Relaxed point defects in TiCrN2 (I41/amd)

Each is one defect in a periodic cell, named by the atoms that it adds and removes. Nearby atoms may have rearranged, and its site needn't be the most stable one. Unless it was free, the lattice is the bulk crystal's, which may come from another functional.

One interstitial H atom (Cr10HN20Ti10, net moment 22.4 μB), relaxed in r2SCAN with the lattice free:
41
Lattice="4.2038 12.6285 0.0298 6.2951 18.9365 -4.1425 -0.0391 21.0606 0.0319" pbc="T T T"
N 6.3 25.252 -4.128
N 8.406 27.33 -4.094
Ti 6.283 27.385 -4.124
N 8.432 31.589 -4.112
Cr 8.387 33.684 -4.097
N 8.398 35.773 -4.091
Cr 8.379 37.872 -4.096
N 8.398 39.985 -4.081
Cr 8.381 42.083 -4.102
N 8.33 44.195 -4.084
Cr 8.381 46.312 -4.069
H 7.812 31.018 -3.511
N 4.207 16.84 -2.093
N 4.202 21.045 -2.069
Ti 6.321 21.025 -2.054
N 4.175 25.256 -2.076
Ti 6.306 25.252 -2.095
N 4.187 29.465 -2.068
Ti 6.251 37.885 -2.068
Cr 4.207 14.716 -2.048
N 6.31 23.132 -2.023
Cr 4.203 23.155 -2.035
Cr 4.193 27.361 -2.027
N 6.302 27.361 -2.006
Ti 6.295 29.478 -2.048
Cr 4.184 31.574 -2.019
N 6.3 31.574 -2.028
N 4.176 33.677 -2.047
Ti 6.295 33.66 -2.045
N 6.283 35.776 -2.007
N 6.289 39.992 -1.994
Cr 4.255 18.979 -1.902
Ti 0.004 4.172 0.005
Cr 2.156 10.405 -0.012
N 4.211 14.716 0.011
Ti -0.004 16.826 0.016
Ti 0.056 21.063 0.021
N 4.202 23.177 0.014
Ti 3.999 25.296 -0.015
N 4.193 27.358 0.02
N 4.189 31.572 0.02
